Relaxed structures: Fm-3m Pt(100) on Ia-3 Lu2O3(110)

19 cells of Pt(100) on 2 of Lu2O3(110), with [01-2] along [1-1-1]; the film is strained by +1.4% and −0.6% in the plane and −0.5% along its normal. The learned potential PET-MAD placed the film on the substrate, for up to three pairs of terminations. DFT then relaxed up to 6 Å on each side of the interface, with the rest of the substrate held and the rest of the film rigid, and the same atoms of each slab alone.

The interface (Lu80O120Pt114), relaxed in r2SCAN+rVV10:
314
Lattice="8.8676 0 0 2.9559 16.721 0 0 0 43.2" pbc="T T F"
O 0.826 4.126 7.271
O 6.737 12.486 7.271
O 3.718 2.289 7.355
O 9.63 10.649 7.355
Lu 4.181 0.213 7.501
O 6.438 5.718 7.493
O 2.374 6.754 7.512
Lu 10.093 8.573 7.501
O 3.482 14.079 7.493
O 8.286 15.115 7.512
Lu 1.488 2.146 7.675
Lu 4.46 6.322 7.712
Lu 7.4 10.507 7.675
Lu 10.372 14.682 7.712
O 2.187 0.006 7.895
O 8.203 1.874 7.862
Lu 7.667 4.028 7.853
O 8.099 8.367 7.895
O 5.247 10.235 7.862
Lu 4.711 12.388 7.853
Lu 1.667 5.172 8.943
Lu 7.579 13.532 8.943
O 5.08 7.588 9.225
O 10.992 15.949 9.225
O 5.077 0.771 9.282
O 3.911 5.049 9.254
Lu 7.207 7.018 9.273
O 2.121 9.131 9.282
O 9.822 13.41 9.254
Lu 4.251 15.379 9.273
Lu 4.254 2.891 9.358
Lu 10.166 11.251 9.358
O 6.369 3.281 9.521
O 8.43 5.22 9.51
O 3.413 11.641 9.521
O 5.474 13.58 9.51
Lu 7.225 1.225 9.617
O 1.996 2.998 9.553
Lu 4.269 9.585 9.617
O 7.908 11.359 9.553
O 8.15 8.261 10.873
O 5.194 16.621 10.873
O 1.968 6.208 10.951
Lu 4.228 6.411 11
O 7.879 14.569 10.951
Lu 10.139 14.771 11
O 8.433 2.232 11.146
O 5.477 10.593 11.146
Lu 7.402 4.191 11.217
Lu 10.34 8.357 11.232
Lu 4.446 12.552 11.217
Lu 7.384 16.717 11.232
O 6.359 6.129 11.292
O 3.403 14.489 11.292
Lu 1.685 1.959 11.445
Lu 7.597 10.319 11.445
O 3.935 2.155 11.452
O 9.847 10.516 11.452
O 6.63 0.071 11.557
O 3.674 8.432 11.557
Lu 7.586 7.177 12.803
Lu 4.63 15.537 12.803
O 6.361 3.132 12.879
O 3.927 5.407 12.887
O 3.405 11.492 12.879
O 9.839 13.767 12.887
Lu 7.586 1.322 13.043
O 8.419 5.082 12.964
Lu 1.674 5.503 13.043
Lu 4.63 9.683 13.043
O 5.463 13.442 12.964
Lu 7.586 13.863 13.043
O 1.985 3.361 13.122
O 7.896 11.721 13.122
O 0.832 0.77 13.207
O 9.7 7.595 13.199
O 6.744 9.131 13.207
O 6.744 15.955 13.199
Lu 4.238 3.274 13.283
Lu 10.15 11.634 13.283
O 3.788 8.356 14.533
O 9.7 16.716 14.533
Lu 7.194 4.319 14.613
O 6.615 6.504 14.618
Lu 4.238 12.679 14.613
O 3.659 14.865 14.618
O 3.659 1.77 14.768
O 9.571 10.13 14.768
Lu 1.478 2.09 14.853
O 8.164 2.41 14.938
Lu 4.434 6.27 14.853
Lu 7.39 10.451 14.853
O 5.208 10.771 14.938
Lu 10.346 14.631 14.853
O 2.252 6.037 15.088
Lu 1.674 8.222 15.093
O 8.164 14.397 15.088
Lu 7.586 16.582 15.093
O 5.079 4.185 15.173
O 10.991 12.545 15.173
Lu 7.586 0.906 16.423
Lu 4.63 9.267 16.423
O 2.123 3.41 16.499
O 8.035 4.946 16.507
O 8.035 11.77 16.499
O 5.079 13.306 16.507
O 0.971 0.819 16.584
O 6.883 9.18 16.584
Lu 4.238 2.858 16.663
Lu 7.194 7.038 16.663
O 9.316 7.459 16.742
Lu 10.15 11.219 16.663
Lu 4.238 15.399 16.663
O 6.361 15.82 16.742
O 5.463 1.048 16.827
O 4.941 7.134 16.819
O 2.507 9.409 16.827
O 10.852 15.495 16.819
Lu 1.282 5.364 16.903
Lu 7.194 13.724 16.903
O 7.896 2.046 18.238
Lu 1.282 2.229 18.233
O 5.208 4.094 18.153
O 4.941 10.406 18.238
Lu 7.194 10.589 18.233
O 2.252 12.454 18.153
O 2.507 6.411 18.388
O 8.419 14.771 18.388
Lu 4.434 0 18.473
Lu 7.39 4.18 18.473
Lu 1.478 8.361 18.473
Lu 4.434 12.541 18.473
O 3.405 1.95 18.558
O 9.316 10.31 18.558
Lu 4.63 6.132 18.713
O 6.883 6.315 18.708
Lu 10.542 14.492 18.713
O 3.927 14.675 18.708
O 9.571 4.267 18.793
O 6.615 12.627 18.793
Lu 4.634 3.001 20.047
O 0.966 1.214 20.131
O 9.298 7.304 20.135
O 6.882 9.569 20.107
Lu 10.55 11.351 20.066
O 6.357 15.688 20.119
O 5.463 0.917 20.209
O 2.494 9.238 20.233
Lu 4.622 9.661 20.248
Lu 7.582 1.334 20.277
Lu 1.682 5.505 20.276
Lu 7.605 13.867 20.267
O 10.841 15.91 20.332
O 4.933 7.518 20.374
O 3.808 11.742 20.371
O 9.706 13.306 20.447
O 6.748 3.47 20.456
O 3.783 4.949 20.451
Lu 7.165 7.459 20.512
Lu 4.216 15.805 20.501
Lu 4.239 0.114 21.849
O 3.637 2.289 21.841
O 0.883 4.152 21.804
O 6.793 12.549 21.763
Lu 10.088 8.476 21.872
O 9.544 10.649 21.853
O 3.655 14.285 21.954
Lu 1.456 2.029 22.102
O 6.584 6.009 22.07
Lu 4.395 6.253 22.137
Lu 7.378 10.467 22.075
Lu 10.324 14.646 22.132
O 8.156 14.958 22.144
O 2.247 6.593 22.17
Lu 4.621 12.377 22.244
O 8.15 1.974 22.279
O 5.239 10.164 22.271
Lu 7.596 4.11 22.374
O 7.983 8.384 22.417
O 5.103 16.678 22.443
O 3.186 11.467 23.38
O 11.107 16.138 23.397
Lu 1.703 5.019 23.595
Lu 7.547 13.496 23.634
O 5.134 0.777 23.745
O 3.837 4.86 23.7
O 4.961 7.598 23.783
Lu 4.16 15.36 23.782
Lu 4.178 2.757 23.876
O 6.314 3.291 23.884
Lu 7.128 7.143 23.853
O 1.89 9.049 23.869
Lu 4 9.582 23.911
Lu 10.082 11.264 23.911
O 5.409 13.542 23.95
O 9.745 13.454 23.895
Lu 7.196 1.189 23.994
O 8.514 5.493 23.969
O 7.901 11.383 23.961
O 1.981 2.789 24.061
Pt 1.552 8.23 25.804
Pt 4.791 0.779 25.907
Pt 2.166 1.802 25.936
Pt 6.14 3.786 25.941
Pt 3.696 4.942 25.851
Pt 4.323 7.483 25.872
Pt 5.51 12.645 25.855
Pt 9.41 14.262 25.91
Pt 9.317 5.533 25.991
Pt 7.998 11.531 26.017
Pt 7.673 8.914 26.235
Pt 6.791 15.052 26.166
Pt 8.529 2.745 26.302
Pt 5.156 9.956 26.346
Pt 3.121 13.479 26.303
Pt 7.593 0.147 26.441
Pt 2.546 10.761 26.41
Pt 4.229 16.007 26.411
Pt 6.781 6.376 26.453
Pt 4.074 2.876 27.777
Pt 2.378 6.347 27.79
Pt 3.201 0.329 28.032
Pt 1.535 3.811 27.953
Pt 7.755 13.331 28.042
Pt 8.685 15.9 28.046
Pt 6.603 1.946 28.101
Pt 4.947 5.403 28.113
Pt 8.726 7.261 28.1
Pt 3.295 8.854 28.108
Pt 9.508 9.877 28.055
Pt 10.293 12.49 28.104
Pt 0.559 1.157 28.22
Pt 7.668 4.537 28.159
Pt 5.917 8.1 28.235
Pt 6.902 10.761 28.246
Pt 4.309 11.717 28.165
Pt 5.163 14.276 28.203
Pt 11.31 15.085 28.262
Pt 4.921 1.069 30.018
Pt 2.345 2.026 30.029
Pt 3.206 4.582 30
Pt 9.483 5.466 30.018
Pt 1.544 8.075 30.047
Pt 2.452 10.721 30.021
Pt 6.961 15.179 30.047
Pt 7.557 0.194 30.059
Pt 8.519 2.85 30.08
Pt 5.819 3.668 30.051
Pt 6.815 6.302 30.063
Pt 4.128 7.165 30.06
Pt 7.78 8.951 30.086
Pt 5.076 9.855 30.089
Pt 8.682 11.616 30.096
Pt 6.041 12.54 30.104
Pt 3.365 13.37 30.103
Pt 9.555 14.243 30.095
Pt 4.344 16.09 30.07
Pt 3.148 0.181 32.003
Pt 0.504 1.061 32.003
Pt 6.726 1.941 32.003
Pt 4.082 2.821 32.003
Pt 1.437 3.701 32.003
Pt 7.66 4.581 32.003
Pt 5.015 5.461 32.003
Pt 2.37 6.341 32.003
Pt 8.593 7.221 32.003
Pt 5.949 8.101 32.003
Pt 3.304 8.981 32.003
Pt 9.527 9.861 32.003
Pt 6.882 10.741 32.003
Pt 4.237 11.621 32.003
Pt 10.46 12.501 32.003
Pt 7.815 13.382 32.003
Pt 5.171 14.261 32.003
Pt 11.394 15.142 32.003
Pt 8.749 16.022 32.003
Pt 7.583 0.181 33.952
Pt 4.938 1.061 33.952
Pt 2.293 1.941 33.952
Pt 8.516 2.821 33.952
Pt 5.871 3.701 33.952
Pt 3.227 4.581 33.952
Pt 9.45 5.461 33.952
Pt 6.805 6.341 33.952
Pt 4.16 7.221 33.952
Pt 1.515 8.101 33.952
Pt 7.738 8.981 33.952
Pt 5.094 9.861 33.952
Pt 2.449 10.741 33.952
Pt 8.672 11.621 33.952
Pt 6.027 12.502 33.952
Pt 3.382 13.382 33.952
Pt 9.605 14.262 33.952
Pt 6.96 15.142 33.952
Pt 4.316 16.022 33.952
Pt 3.15 0.182 35.853
Pt 0.505 1.062 35.853
Pt 6.728 1.942 35.853
Pt 4.083 2.822 35.853
Pt 1.438 3.702 35.853
Pt 7.661 4.582 35.853
Pt 5.017 5.462 35.853
Pt 2.372 6.343 35.853
Pt 8.595 7.223 35.853
Pt 5.95 8.103 35.853
Pt 3.305 8.983 35.853
Pt 9.528 9.863 35.853
Pt 6.883 10.743 35.853
Pt 4.239 11.623 35.853
Pt 10.462 12.503 35.853
Pt 7.817 13.383 35.853
Pt 5.172 14.263 35.853
Pt 11.395 15.143 35.853
Pt 8.75 16.023 35.853

The strained slab of Fm-3m Pt(100) alone (Pt114), relaxed in r2SCAN+rVV10:
114
Lattice="8.8676 0 0 2.9559 16.721 0 0 0 23.04" pbc="T T F"
Pt 7.574 0.165 6.723
Pt 4.929 1.044 6.723
Pt 2.284 1.925 6.723
Pt 8.507 2.805 6.723
Pt 5.862 3.684 6.723
Pt 3.217 4.564 6.723
Pt 9.44 5.445 6.723
Pt 6.795 6.325 6.724
Pt 4.151 7.205 6.724
Pt 1.506 8.085 6.724
Pt 7.729 8.965 6.724
Pt 5.084 9.845 6.724
Pt 2.44 10.725 6.724
Pt 8.663 11.606 6.724
Pt 6.018 12.486 6.724
Pt 3.373 13.365 6.723
Pt 9.596 14.245 6.723
Pt 6.952 15.125 6.723
Pt 4.306 16.005 6.723
Pt 3.139 0.164 8.62
Pt 0.494 1.044 8.62
Pt 6.717 1.924 8.62
Pt 4.072 2.804 8.621
Pt 1.428 3.684 8.621
Pt 7.65 4.564 8.621
Pt 5.005 5.444 8.621
Pt 2.361 6.324 8.621
Pt 8.584 7.204 8.621
Pt 5.939 8.084 8.621
Pt 3.294 8.964 8.621
Pt 9.517 9.845 8.621
Pt 6.872 10.725 8.621
Pt 4.228 11.605 8.621
Pt 10.451 12.485 8.621
Pt 7.806 13.365 8.621
Pt 5.161 14.245 8.621
Pt 11.384 15.125 8.62
Pt 8.74 16.005 8.62
Pt 7.571 0.163 10.553
Pt 4.926 1.043 10.553
Pt 2.282 1.923 10.553
Pt 8.505 2.803 10.553
Pt 5.86 3.683 10.553
Pt 3.215 4.563 10.553
Pt 9.438 5.443 10.553
Pt 6.793 6.323 10.553
Pt 4.148 7.203 10.553
Pt 1.504 8.083 10.553
Pt 7.726 8.963 10.553
Pt 5.082 9.843 10.553
Pt 2.437 10.723 10.554
Pt 8.66 11.603 10.554
Pt 6.015 12.484 10.553
Pt 3.371 13.364 10.553
Pt 9.594 14.244 10.554
Pt 6.949 15.124 10.553
Pt 4.304 16.004 10.553
Pt 3.137 0.162 12.493
Pt 0.492 1.042 12.493
Pt 6.715 1.922 12.493
Pt 4.07 2.802 12.493
Pt 1.425 3.682 12.493
Pt 7.648 4.562 12.493
Pt 5.003 5.442 12.493
Pt 2.359 6.323 12.493
Pt 8.582 7.203 12.493
Pt 5.937 8.083 12.493
Pt 3.292 8.963 12.493
Pt 9.515 9.843 12.493
Pt 6.87 10.723 12.493
Pt 4.226 11.603 12.493
Pt 10.448 12.483 12.493
Pt 7.804 13.363 12.493
Pt 5.159 14.243 12.493
Pt 11.382 15.123 12.493
Pt 8.737 16.003 12.493
Pt 7.571 0.162 14.442
Pt 4.926 1.042 14.442
Pt 2.281 1.922 14.442
Pt 8.504 2.803 14.442
Pt 5.86 3.683 14.442
Pt 3.215 4.563 14.442
Pt 9.438 5.443 14.442
Pt 6.793 6.323 14.442
Pt 4.148 7.203 14.442
Pt 1.504 8.083 14.442
Pt 7.726 8.963 14.442
Pt 5.082 9.843 14.442
Pt 2.437 10.723 14.442
Pt 8.66 11.603 14.442
Pt 6.015 12.483 14.442
Pt 3.371 13.363 14.442
Pt 9.593 14.243 14.442
Pt 6.949 15.123 14.442
Pt 4.304 16.003 14.442
Pt 3.138 0.164 16.343
Pt 0.493 1.044 16.343
Pt 6.716 1.924 16.343
Pt 4.071 2.804 16.343
Pt 1.427 3.684 16.343
Pt 7.65 4.564 16.343
Pt 5.005 5.444 16.343
Pt 2.36 6.324 16.343
Pt 8.583 7.204 16.343
Pt 5.938 8.084 16.343
Pt 3.294 8.964 16.343
Pt 9.517 9.844 16.343
Pt 6.872 10.724 16.343
Pt 4.227 11.604 16.343
Pt 10.45 12.484 16.343
Pt 7.805 13.364 16.343
Pt 5.16 14.244 16.343
Pt 11.383 15.124 16.343
Pt 8.739 16.005 16.343

The interface (Lu80O120Pt114), relaxed in r2SCAN+rVV10:
314
Lattice="8.8676 0 0 2.9559 16.721 0 0 0 43.2" pbc="T T F"
O 4.967 0.748 7.283
O 5.231 7.742 7.285
O 2.011 9.109 7.283
O 11.143 16.103 7.285
Lu 1.667 4.94 7.357
O 3.803 4.956 7.362
Lu 7.579 13.3 7.357
O 9.715 13.316 7.362
Lu 4.214 2.812 7.549
O 8.43 5.33 7.451
Lu 10.126 11.172 7.549
O 5.474 13.69 7.451
O 1.951 2.932 7.625
Lu 7.16 7.018 7.569
O 7.863 11.293 7.625
Lu 4.204 15.379 7.569
Lu 7.052 1.133 7.729
O 6.278 3.157 7.676
Lu 4.097 9.493 7.729
O 3.322 11.518 7.676
Lu 4.241 6.384 8.862
O 8.125 8.266 8.893
Lu 10.153 14.745 8.862
O 5.17 16.627 8.893
O 1.949 6.173 9.023
O 7.861 14.533 9.023
Lu 7.43 4.136 9.114
Lu 4.474 12.496 9.114
O 8.403 2.188 9.178
Lu 10.312 8.334 9.197
O 5.447 10.548 9.178
Lu 7.356 16.694 9.197
O 6.373 6.112 9.292
O 3.417 14.472 9.292
Lu 1.635 1.945 9.495
O 3.904 2.103 9.539
Lu 7.547 10.306 9.495
O 9.816 10.463 9.539
O 6.568 0.085 9.554
O 3.612 8.445 9.554
O 6.369 3.146 10.904
O 3.954 5.439 10.877
Lu 7.58 7.152 10.856
O 3.413 11.507 10.904
O 9.866 13.799 10.877
Lu 4.625 15.513 10.856
O 8.422 5.077 10.997
O 5.466 13.438 10.997
Lu 7.564 1.327 11.067
Lu 1.678 5.506 11.089
Lu 4.608 9.688 11.067
Lu 7.59 13.867 11.089
O 1.973 3.367 11.157
O 9.675 7.6 11.24
O 7.885 11.727 11.157
O 6.719 15.96 11.24
O 0.82 0.745 11.254
Lu 4.249 3.291 11.305
O 6.732 9.106 11.254
Lu 10.161 11.652 11.305
O 3.788 8.356 12.578
O 9.7 16.716 12.578
Lu 7.194 4.319 12.658
O 6.615 6.504 12.663
Lu 4.238 12.679 12.658
O 3.659 14.865 12.663
O 3.659 1.77 12.813
O 9.571 10.13 12.813
Lu 1.478 2.09 12.898
Lu 4.434 6.27 12.898
Lu 7.39 10.451 12.898
Lu 10.346 14.631 12.898
O 8.164 2.41 12.983
O 5.208 10.771 12.983
O 2.252 6.037 13.133
Lu 1.674 8.222 13.138
O 8.164 14.397 13.133
Lu 7.586 16.582 13.138
O 5.079 4.185 13.218
O 10.991 12.545 13.218
Lu 7.586 0.906 14.468
O 2.123 3.41 14.544
Lu 4.63 9.267 14.468
O 8.035 11.77 14.544
O 0.971 0.819 14.629
O 8.035 4.946 14.552
O 6.883 9.18 14.629
O 5.079 13.306 14.552
Lu 4.238 2.858 14.708
Lu 7.194 7.038 14.708
Lu 10.15 11.219 14.708
Lu 4.238 15.399 14.708
O 9.316 7.459 14.787
O 6.361 15.82 14.787
O 5.463 1.048 14.872
Lu 1.282 5.364 14.948
O 4.941 7.134 14.864
O 2.507 9.409 14.872
Lu 7.194 13.724 14.948
O 10.852 15.495 14.864
O 5.208 4.094 16.198
O 2.252 12.454 16.198
O 7.896 2.046 16.283
Lu 1.282 2.229 16.278
O 4.941 10.406 16.283
Lu 7.194 10.589 16.278
O 2.507 6.411 16.433
O 8.419 14.771 16.433
Lu 4.434 0 16.518
Lu 7.39 4.18 16.518
Lu 1.478 8.361 16.518
Lu 4.434 12.541 16.518
O 3.405 1.95 16.603
O 9.316 10.31 16.603
O 9.571 4.267 16.838
Lu 4.63 6.132 16.758
O 6.883 6.315 16.753
O 6.615 12.627 16.838
Lu 10.542 14.492 16.758
O 3.927 14.675 16.753
Lu 4.63 2.997 18.088
Lu 10.542 11.357 18.088
O 5.463 0.901 18.249
O 0.971 1.226 18.172
O 9.316 7.312 18.164
O 2.507 9.262 18.249
O 6.883 9.587 18.172
O 6.361 15.672 18.164
Lu 7.586 1.322 18.328
Lu 1.674 5.503 18.328
Lu 4.63 9.683 18.328
Lu 7.586 13.863 18.328
O 4.941 7.541 18.407
O 10.852 15.902 18.407
O 6.744 3.414 18.484
O 3.788 4.951 18.492
O 3.788 11.775 18.484
O 9.7 13.311 18.492
Lu 7.194 7.454 18.568
Lu 4.238 15.814 18.568
O 0.816 4.171 19.811
O 6.728 12.53 19.806
Lu 4.229 0.141 19.899
O 3.663 2.313 19.898
Lu 10.147 8.495 19.901
O 9.581 10.679 19.906
Lu 1.476 2.081 20.13
O 6.612 5.966 20.07
Lu 4.436 6.27 20.136
Lu 7.397 10.439 20.128
O 3.655 14.304 20.071
Lu 10.346 14.642 20.128
O 2.257 6.592 20.201
O 8.171 14.959 20.186
O 8.15 1.863 20.364
Lu 7.586 4.056 20.368
O 8.023 8.358 20.421
O 5.213 10.192 20.414
Lu 4.638 12.39 20.367
O 5.054 16.702 20.45
Lu 1.692 5.087 21.693
Lu 7.606 13.472 21.684
O 5.082 0.79 21.797
O 3.942 4.984 21.831
O 2.143 9.143 21.807
O 9.853 13.363 21.823
O 10.968 15.952 21.839
O 5.042 7.546 21.85
Lu 10.192 11.253 21.937
Lu 4.251 2.859 21.957
Lu 7.191 7.088 21.994
Lu 4.219 15.389 21.996
O 2.056 2.956 22.059
O 6.364 3.333 22.07
O 8.408 5.272 22.11
O 7.924 11.342 22.076
O 3.457 11.613 22.057
O 5.453 13.564 22.133
Lu 7.219 1.238 22.221
Lu 4.244 9.51 22.272
O 8.214 8.483 23.201
O 7.952 14.726 23.3
O 5.205 16.709 23.286
O 8.52 2.382 23.426
O 2.019 6.289 23.363
Lu 4.189 6.353 23.511
Lu 10.069 14.829 23.476
Lu 7.458 4.221 23.677
Lu 10.301 8.273 23.679
Lu 4.47 12.534 23.685
Lu 7.338 16.673 23.688
Lu 1.656 1.89 23.834
O 5.469 10.557 23.773
O 3.246 14.261 23.815
O 6.339 6.125 23.894
Lu 7.671 10.338 23.89
O 3.907 2.127 23.992
O 9.924 10.609 23.994
O 6.595 0.177 24.069
O 3.604 8.366 24.055
Pt 10.764 11.271 25.779
Pt 6.393 6.883 25.878
Pt 4.733 10.553 25.863
Pt 2.851 13.987 25.878
Pt 7.058 0.756 25.975
Pt 4.329 1.802 26.001
Pt 3.691 7.835 26.037
Pt 5.344 4.304 26.174
Pt 2.701 5.149 26.174
Pt 8.941 5.997 26.219
Pt 8.107 12.172 26.244
Pt 5.579 13.125 26.229
Pt 8.994 14.764 26.23
Pt 3.784 16.615 26.241
Pt 7.98 3.415 26.305
Pt 6.386 15.718 26.297
Pt 1.696 2.564 26.44
Pt 9.811 8.65 26.38
Pt 7.24 9.541 26.435
Pt 3.615 12.11 27.838
Pt 4.471 6.091 28.048
Pt 2.822 9.59 28.041
Pt 9.997 13.046 28.026
Pt 8.681 1.53 28.119
Pt 6.101 2.459 28.062
Pt 7.05 5.134 28.137
Pt 1.883 6.929 28.136
Pt 7.973 7.684 28.148
Pt 5.353 8.629 28.06
Pt 4.531 14.755 28.116
Pt 10.803 15.639 28.06
Pt 8.188 16.636 28.068
Pt 2.601 0.746 28.163
Pt 3.558 3.449 28.159
Pt 0.87 4.33 28.217
Pt 9.044 10.49 28.171
Pt 6.257 11.307 28.164
Pt 7.276 13.952 28.199
Pt 1.692 2.488 30.049
Pt 9.816 8.673 30.04
Pt 4.506 10.434 30.042
Pt 10.776 11.315 30.038
Pt 5.422 13.046 30.043
Pt 2.81 13.9 30.048
Pt 3.711 16.548 30.048
Pt 6.969 0.712 30.055
Pt 4.347 1.632 30.064
Pt 7.923 3.341 30.054
Pt 5.302 4.266 30.068
Pt 2.666 5.172 30.08
Pt 8.863 6.028 30.088
Pt 6.212 6.89 30.067
Pt 3.605 7.811 30.064
Pt 7.154 9.526 30.05
Pt 8.105 12.184 30.072
Pt 9.052 14.814 30.054
Pt 6.376 15.696 30.065
Pt 2.568 0.737 31.995
Pt 8.791 1.617 31.995
Pt 6.147 2.497 31.995
Pt 3.502 3.377 31.995
Pt 0.857 4.257 31.995
Pt 7.08 5.137 31.995
Pt 4.435 6.017 31.995
Pt 1.791 6.897 31.995
Pt 8.014 7.777 31.995
Pt 5.369 8.657 31.995
Pt 2.724 9.537 31.995
Pt 8.947 10.417 31.995
Pt 6.302 11.297 31.995
Pt 3.657 12.177 31.995
Pt 9.88 13.057 31.995
Pt 7.236 13.937 31.995
Pt 4.591 14.818 31.995
Pt 10.814 15.697 31.995
Pt 8.169 16.578 31.995
Pt 7.003 0.737 33.944
Pt 4.358 1.617 33.944
Pt 1.713 2.497 33.944
Pt 7.936 3.377 33.944
Pt 5.292 4.257 33.944
Pt 2.647 5.137 33.944
Pt 8.87 6.017 33.944
Pt 6.225 6.897 33.944
Pt 3.58 7.777 33.944
Pt 9.803 8.657 33.944
Pt 7.158 9.537 33.944
Pt 4.514 10.417 33.944
Pt 10.737 11.297 33.944
Pt 8.092 12.177 33.944
Pt 5.447 13.057 33.944
Pt 2.802 13.938 33.944
Pt 9.025 14.818 33.944
Pt 6.38 15.698 33.944
Pt 3.736 16.578 33.944
Pt 2.57 0.738 35.846
Pt 8.793 1.618 35.846
Pt 6.148 2.498 35.846
Pt 3.503 3.378 35.846
Pt 0.859 4.258 35.846
Pt 7.082 5.138 35.846
Pt 4.437 6.018 35.846
Pt 1.792 6.898 35.846
Pt 8.015 7.778 35.846
Pt 5.37 8.659 35.846
Pt 2.725 9.539 35.846
Pt 8.948 10.419 35.846
Pt 6.304 11.299 35.846
Pt 3.659 12.179 35.846
Pt 9.882 13.059 35.846
Pt 7.237 13.939 35.846
Pt 4.592 14.819 35.846
Pt 10.815 15.699 35.846
Pt 8.171 16.579 35.846
